Relaxed structures from a DFT study of Ru at the Σ11 (332)[1-10] symmetric tilt grain boundary in fcc Cu

They can include metastable forms and reference structures, such as a clean host or a free molecule. Learned potentials proposed many of the starting structures, and made any amorphous part.

A slab (Cu247Ru), relaxed in r2SCAN with the first 40 atoms held:
248
Lattice="10.1135 0 0 5.0567 11.8591 0 0 0 36.2" pbc="T T F"
Cu 3.795 3.041 16.538
Cu 6.323 3.041 16.538
Cu 8.852 3.041 16.538
Cu 11.379 3.041 16.538
Cu 2.531 0.816 16.65
Cu 5.059 0.816 16.65
Cu 7.587 0.816 16.65
Cu 10.115 0.816 16.65
Cu 6.323 10.397 17.02
Cu 8.852 10.397 17.02
Cu 11.379 10.397 17.02
Cu 13.908 10.397 17.02
Cu 3.795 6.149 17.54
Cu 6.323 6.149 17.54
Cu 8.852 6.149 17.54
Cu 11.379 6.149 17.54
Cu 5.059 8.313 17.496
Cu 7.587 8.313 17.496
Cu 10.115 8.313 17.496
Cu 12.644 8.313 17.496
Cu 1.266 0.22 18.663
Cu 3.795 0.22 18.663
Cu 6.323 0.22 18.663
Cu 8.852 0.22 18.663
Cu 2.531 2.384 18.707
Cu 5.059 2.384 18.707
Cu 7.587 2.384 18.707
Cu 10.115 2.384 18.707
Cu 3.795 4.467 19.183
Cu 6.323 4.467 19.183
Cu 8.852 4.467 19.183
Cu 11.379 4.467 19.183
Cu 5.059 6.745 19.553
Cu 7.587 6.745 19.553
Cu 10.115 6.745 19.553
Cu 12.644 6.745 19.553
Cu 6.323 8.971 19.665
Cu 8.852 8.971 19.665
Cu 11.379 8.971 19.665
Cu 13.908 8.971 19.665
Cu 6.32 11.563 6.495
Cu 8.849 11.563 6.495
Cu 11.377 11.563 6.494
Cu 13.905 11.563 6.495
Cu 5.056 9.448 6.797
Cu 7.584 9.448 6.797
Cu 10.113 9.448 6.797
Cu 12.641 9.448 6.796
Cu 3.792 7.311 7.146
Cu 6.32 7.311 7.147
Cu 8.849 7.311 7.147
Cu 11.377 7.311 7.147
Cu 2.528 5.165 7.499
Cu 5.056 5.165 7.499
Cu 7.584 5.165 7.499
Cu 10.113 5.165 7.499
Cu 11.377 3.02 7.849
Cu 3.792 3.021 7.85
Cu 6.321 3.021 7.85
Cu 8.849 3.021 7.851
Cu 2.528 0.906 8.239
Cu 5.057 0.906 8.238
Cu 7.584 0.906 8.238
Cu 10.113 0.906 8.239
Cu 6.322 10.574 8.701
Cu 8.85 10.574 8.701
Cu 11.378 10.575 8.7
Cu 13.906 10.574 8.7
Cu 5.058 8.391 9.038
Cu 7.586 8.39 9.039
Cu 10.115 8.39 9.038
Cu 12.643 8.391 9.038
Cu 3.793 6.219 9.392
Cu 6.321 6.219 9.393
Cu 8.85 6.219 9.393
Cu 11.378 6.219 9.393
Cu 2.53 4.052 9.755
Cu 5.058 4.052 9.755
Cu 7.587 4.052 9.755
Cu 10.115 4.052 9.755
Cu 1.267 1.911 10.168
Cu 3.795 1.911 10.167
Cu 6.323 1.911 10.167
Cu 8.852 1.911 10.168
Cu 5.06 11.649 10.591
Cu 7.588 11.649 10.591
Cu 10.117 11.65 10.59
Cu 12.645 11.65 10.59
Cu 6.324 9.474 10.935
Cu 8.853 9.474 10.936
Cu 11.381 9.474 10.935
Cu 13.909 9.474 10.936
Cu 5.06 7.298 11.287
Cu 7.588 7.298 11.287
Cu 10.117 7.298 11.287
Cu 12.645 7.298 11.287
Cu 3.795 5.126 11.654
Cu 6.324 5.125 11.654
Cu 8.853 5.126 11.655
Cu 11.381 5.125 11.654
Cu 2.53 2.976 12.063
Cu 5.059 2.976 12.063
Cu 7.587 2.976 12.063
Cu 10.115 2.976 12.063
Cu 1.265 0.862 12.523
Cu 3.793 0.862 12.523
Cu 6.322 0.861 12.523
Cu 8.85 0.861 12.523
Cu 5.057 10.546 12.851
Cu 7.585 10.546 12.851
Cu 10.114 10.547 12.85
Cu 12.641 10.547 12.85
Cu 3.792 8.378 13.187
Cu 6.32 8.378 13.187
Cu 8.848 8.378 13.188
Cu 11.377 8.379 13.187
Cu 5.057 6.207 13.545
Cu 7.585 6.207 13.545
Cu 10.114 6.208 13.546
Cu 12.641 6.208 13.545
Cu 3.793 4.03 13.945
Cu 6.322 4.029 13.946
Cu 8.85 4.03 13.946
Cu 11.378 4.03 13.945
Cu 2.53 1.956 14.468
Cu 5.057 1.956 14.467
Cu 7.586 1.956 14.468
Cu 10.114 1.956 14.468
Cu 6.322 11.606 14.767
Cu 8.851 11.605 14.766
Cu 11.379 11.606 14.767
Cu 13.908 11.605 14.767
Cu 5.059 9.427 15.11
Cu 7.587 9.427 15.109
Cu 10.115 9.428 15.108
Cu 12.643 9.428 15.109
Cu 3.795 7.3 15.439
Cu 6.323 7.3 15.438
Cu 8.852 7.3 15.439
Cu 11.38 7.302 15.44
Cu 2.53 5.069 15.775
Cu 5.059 5.069 15.776
Cu 7.587 5.069 15.776
Cu 10.116 5.069 15.775
Cu 5.058 10.998 20.427
Cu 7.587 10.998 20.427
Cu 10.116 10.998 20.43
Cu 12.643 10.997 20.429
Cu 1.265 1.369 20.763
Cu 3.795 1.369 20.764
Cu 6.322 1.369 20.766
Cu 8.85 1.369 20.764
Cu 2.529 3.496 21.094
Cu 5.058 3.498 21.091
Cu 7.585 3.498 21.091
Cu 10.115 3.496 21.093
Cu 3.792 5.674 21.436
Cu 6.322 5.676 21.435
Cu 8.852 5.674 21.436
Cu 11.379 5.677 21.438
Cu 5.056 7.883 21.735
Cu 7.588 7.883 21.734
Cu 10.115 7.888 21.736
Cu 12.642 7.887 21.736
Cu 6.322 9.957 22.253
Cu 8.848 9.96 22.261
Cu 11.379 9.961 22.263
Cu 13.908 9.959 22.261
Cu 2.53 0.277 22.658
Cu 5.056 0.276 22.662
Cu 7.586 0.276 22.661
Cu 10.113 0.276 22.658
Cu 1.264 2.447 23.017
Cu 6.321 2.447 23.014
Cu 3.794 2.451 23.014
Cu 8.847 2.45 23.012
Cu 7.585 4.616 23.35
Cu 2.527 4.614 23.354
Cu 5.057 4.616 23.35
Cu 10.115 4.615 23.353
Cu 3.79 6.787 23.678
Cu 6.321 6.787 23.677
Cu 8.852 6.787 23.677
Cu 11.378 6.793 23.684
Cu 5.057 8.899 24.137
Cu 7.587 8.898 24.137
Cu 10.113 8.907 24.144
Cu 12.644 8.906 24.144
Cu 6.324 11.045 24.537
Cu 8.854 11.053 24.553
Cu 11.381 11.055 24.558
Cu 13.906 11.053 24.553
Cu 2.539 1.374 24.91
Cu 5.061 1.371 24.915
Cu 7.585 1.371 24.914
Cu 10.107 1.372 24.91
Cu 3.797 3.549 25.267
Cu 6.323 3.546 25.265
Cu 8.849 3.547 25.265
Cu 11.379 3.539 25.268
Cu 2.526 5.711 25.614
Cu 5.059 5.719 25.61
Cu 7.586 5.718 25.61
Cu 10.118 5.712 25.614
Cu 3.786 7.828 26.033
Cu 6.321 7.832 26.034
Cu 8.856 7.829 26.033
Cu 11.378 7.84 26.041
Cu 5.041 9.952 26.446
Cu 7.602 9.954 26.447
Cu 10.115 9.977 26.458
Cu 12.639 9.976 26.458
Cu 3.82 0.288 26.816
Cu 6.32 0.289 26.812
Cu 8.82 0.285 26.816
Ru 1.263 0.278 26.861
Cu 2.539 2.484 27.173
Cu 5.059 2.465 27.164
Cu 7.581 2.463 27.164
Cu 10.1 2.483 27.173
Cu 6.319 4.646 27.502
Cu 11.375 4.646 27.508
Cu 3.794 4.652 27.505
Cu 8.843 4.65 27.505
Cu 5.055 6.839 27.966
Cu 7.582 6.839 27.964
Cu 10.111 6.829 27.967
Cu 12.638 6.827 27.966
Cu 6.319 8.945 28.351
Cu 8.857 8.938 28.366
Cu 11.375 8.94 28.369
Cu 13.893 8.937 28.365
Cu 5.024 11.073 28.744
Cu 7.613 11.073 28.744
Cu 10.121 11.086 28.718
Cu 12.63 11.085 28.718
Cu 1.261 1.404 29.106
Cu 3.8 1.389 29.06
Cu 6.318 1.383 29.057
Cu 8.835 1.388 29.06
Cu 2.526 3.531 29.42
Cu 5.053 3.522 29.406
Cu 7.583 3.522 29.406
Cu 10.109 3.53 29.42
Cu 3.794 5.64 29.713
Cu 6.318 5.638 29.708
Cu 8.842 5.64 29.712
Cu 11.374 5.638 29.716

A slab (Cu247Ru, net moment 1 μB), relaxed in r2SCAN with the first 40 atoms held:
248
Lattice="10.1135 0 0 5.0567 11.8591 0 0 0 36.2" pbc="T T F"
Cu 3.795 3.041 16.538
Cu 6.323 3.041 16.538
Cu 8.852 3.041 16.538
Cu 11.379 3.041 16.538
Cu 2.531 0.816 16.65
Cu 5.059 0.816 16.65
Cu 7.587 0.816 16.65
Cu 10.115 0.816 16.65
Cu 6.323 10.397 17.02
Cu 8.852 10.397 17.02
Cu 11.379 10.397 17.02
Cu 13.908 10.397 17.02
Cu 3.795 6.149 17.54
Cu 6.323 6.149 17.54
Cu 8.852 6.149 17.54
Cu 11.379 6.149 17.54
Cu 5.059 8.313 17.496
Cu 7.587 8.313 17.496
Cu 10.115 8.313 17.496
Cu 12.644 8.313 17.496
Cu 1.266 0.22 18.663
Cu 3.795 0.22 18.663
Cu 6.323 0.22 18.663
Cu 8.852 0.22 18.663
Cu 2.531 2.384 18.707
Cu 5.059 2.384 18.707
Cu 7.587 2.384 18.707
Cu 10.115 2.384 18.707
Cu 3.795 4.467 19.183
Cu 6.323 4.467 19.183
Cu 8.852 4.467 19.183
Cu 11.379 4.467 19.183
Cu 5.059 6.745 19.553
Cu 7.587 6.745 19.553
Cu 10.115 6.745 19.553
Cu 12.644 6.745 19.553
Cu 6.323 8.971 19.665
Cu 8.852 8.971 19.665
Cu 11.379 8.971 19.665
Cu 13.908 8.971 19.665
Cu 6.319 11.563 6.495
Cu 8.848 11.563 6.495
Cu 11.376 11.563 6.495
Cu 13.904 11.563 6.495
Cu 5.055 9.448 6.797
Cu 7.584 9.448 6.797
Cu 10.112 9.448 6.797
Cu 12.64 9.448 6.797
Cu 3.791 7.311 7.147
Cu 6.32 7.311 7.147
Cu 8.848 7.311 7.147
Cu 11.376 7.311 7.147
Cu 2.527 5.165 7.499
Cu 5.055 5.165 7.499
Cu 7.584 5.165 7.499
Cu 10.112 5.165 7.499
Cu 6.32 3.021 7.85
Cu 8.848 3.021 7.85
Cu 11.377 3.02 7.85
Cu 3.792 3.02 7.851
Cu 2.527 0.906 8.239
Cu 5.056 0.906 8.238
Cu 7.584 0.906 8.238
Cu 10.112 0.906 8.238
Cu 6.321 10.575 8.7
Cu 8.849 10.574 8.701
Cu 11.378 10.575 8.701
Cu 13.906 10.575 8.7
Cu 5.058 8.391 9.038
Cu 7.586 8.391 9.038
Cu 10.114 8.39 9.039
Cu 12.642 8.391 9.038
Cu 3.793 6.219 9.393
Cu 6.321 6.219 9.393
Cu 8.849 6.219 9.393
Cu 11.378 6.219 9.392
Cu 2.529 4.052 9.755
Cu 5.058 4.052 9.755
Cu 7.586 4.052 9.755
Cu 10.115 4.052 9.755
Cu 1.266 1.911 10.167
Cu 3.794 1.911 10.168
Cu 6.323 1.911 10.167
Cu 8.851 1.911 10.167
Cu 5.06 11.649 10.591
Cu 7.588 11.649 10.591
Cu 10.116 11.649 10.591
Cu 12.645 11.649 10.591
Cu 6.324 9.474 10.936
Cu 8.852 9.474 10.936
Cu 11.381 9.474 10.936
Cu 13.909 9.474 10.936
Cu 5.059 7.298 11.287
Cu 7.588 7.298 11.287
Cu 10.117 7.298 11.287
Cu 12.644 7.298 11.287
Cu 3.795 5.125 11.655
Cu 6.324 5.125 11.655
Cu 8.852 5.125 11.654
Cu 11.381 5.125 11.654
Cu 2.53 2.976 12.063
Cu 5.058 2.976 12.063
Cu 7.586 2.976 12.063
Cu 10.115 2.976 12.063
Cu 1.264 0.862 12.524
Cu 3.792 0.861 12.524
Cu 6.321 0.861 12.523
Cu 8.85 0.861 12.524
Cu 5.056 10.546 12.851
Cu 7.585 10.546 12.851
Cu 10.113 10.546 12.851
Cu 12.642 10.546 12.851
Cu 3.791 8.378 13.187
Cu 6.32 8.378 13.187
Cu 8.848 8.378 13.187
Cu 11.377 8.379 13.188
Cu 5.056 6.207 13.546
Cu 7.584 6.207 13.546
Cu 10.113 6.207 13.546
Cu 12.641 6.207 13.546
Cu 3.793 4.03 13.945
Cu 6.321 4.03 13.946
Cu 8.85 4.03 13.945
Cu 11.378 4.03 13.945
Cu 2.529 1.956 14.468
Cu 5.057 1.956 14.468
Cu 7.585 1.956 14.467
Cu 10.114 1.956 14.468
Cu 6.322 11.605 14.767
Cu 8.85 11.605 14.767
Cu 11.379 11.605 14.766
Cu 13.907 11.605 14.767
Cu 5.058 9.427 15.109
Cu 7.587 9.427 15.109
Cu 10.115 9.427 15.11
Cu 12.643 9.427 15.11
Cu 3.795 7.301 15.439
Cu 6.323 7.301 15.439
Cu 8.852 7.3 15.439
Cu 11.38 7.301 15.439
Cu 2.53 5.069 15.776
Cu 5.059 5.069 15.775
Cu 7.587 5.069 15.776
Cu 10.116 5.068 15.776
Cu 5.059 10.998 20.426
Cu 7.586 10.998 20.426
Cu 10.114 10.999 20.425
Cu 12.644 10.999 20.424
Cu 1.265 1.373 20.761
Cu 3.793 1.371 20.764
Cu 6.322 1.371 20.763
Cu 8.851 1.372 20.763
Cu 2.529 3.496 21.095
Cu 5.058 3.497 21.094
Cu 7.586 3.498 21.094
Cu 10.114 3.497 21.095
Cu 3.793 5.674 21.44
Cu 6.322 5.674 21.438
Cu 8.85 5.675 21.439
Cu 11.379 5.674 21.436
Cu 5.058 7.882 21.738
Cu 7.584 7.882 21.738
Cu 10.112 7.883 21.734
Cu 12.643 7.882 21.735
Cu 11.378 9.958 22.249
Cu 6.321 9.958 22.259
Cu 8.847 9.958 22.252
Cu 13.908 9.958 22.252
Cu 2.526 0.278 22.654
Cu 5.054 0.277 22.654
Cu 7.586 0.278 22.654
Cu 10.114 0.278 22.654
Cu 1.263 2.445 23.017
Cu 3.792 2.446 23.018
Cu 6.319 2.446 23.016
Cu 8.847 2.446 23.018
Cu 2.527 4.612 23.354
Cu 5.057 4.614 23.355
Cu 7.583 4.614 23.355
Cu 10.112 4.612 23.354
Cu 3.791 6.786 23.686
Cu 6.32 6.788 23.684
Cu 8.848 6.787 23.685
Cu 11.376 6.788 23.68
Cu 5.055 8.902 24.142
Cu 7.586 8.903 24.141
Cu 10.111 8.902 24.126
Cu 12.644 8.902 24.127
Cu 6.322 11.053 24.547
Cu 8.848 11.054 24.541
Cu 11.379 11.057 24.532
Cu 13.909 11.053 24.541
Cu 2.529 1.363 24.917
Cu 5.06 1.362 24.919
Cu 7.584 1.362 24.919
Cu 10.114 1.363 24.917
Cu 3.795 3.538 25.268
Cu 6.322 3.538 25.271
Cu 8.849 3.538 25.269
Cu 11.378 3.536 25.269
Cu 2.527 5.712 25.612
Cu 5.056 5.715 25.615
Cu 7.585 5.715 25.616
Cu 10.114 5.712 25.613
Cu 3.793 7.836 26.039
Cu 6.32 7.839 26.038
Cu 8.846 7.836 26.039
Cu 11.376 7.838 26.024
Cu 5.054 9.98 26.447
Cu 7.583 9.98 26.447
Cu 10.105 9.985 26.426
Cu 12.647 9.987 26.427
Cu 1.261 0.285 26.813
Cu 3.791 0.284 26.812
Cu 6.318 0.272 26.818
Cu 8.845 0.285 26.813
Cu 5.058 2.448 27.169
Cu 7.578 2.448 27.169
Cu 2.527 2.453 27.167
Cu 10.11 2.454 27.167
Cu 3.793 4.628 27.501
Cu 6.316 4.639 27.506
Cu 8.84 4.628 27.501
Cu 11.374 4.63 27.506
Cu 5.056 6.828 27.967
Cu 7.577 6.828 27.967
Cu 10.093 6.798 27.963
Cu 12.653 6.8 27.963
Cu 6.317 8.946 28.349
Cu 8.827 8.947 28.372
Cu 13.919 8.947 28.373
Ru 11.374 8.953 28.352
Cu 5.055 11.091 28.711
Cu 7.577 11.091 28.71
Cu 10.092 11.103 28.732
Cu 12.654 11.105 28.734
Cu 1.259 1.378 29.059
Cu 3.781 1.384 29.06
Cu 6.316 1.375 29.064
Cu 8.852 1.385 29.06
Cu 2.518 3.519 29.411
Cu 5.051 3.51 29.409
Cu 7.58 3.509 29.409
Cu 10.114 3.519 29.412
Cu 3.795 5.619 29.713
Cu 6.316 5.623 29.714
Cu 8.837 5.619 29.713
Cu 11.373 5.642 29.715
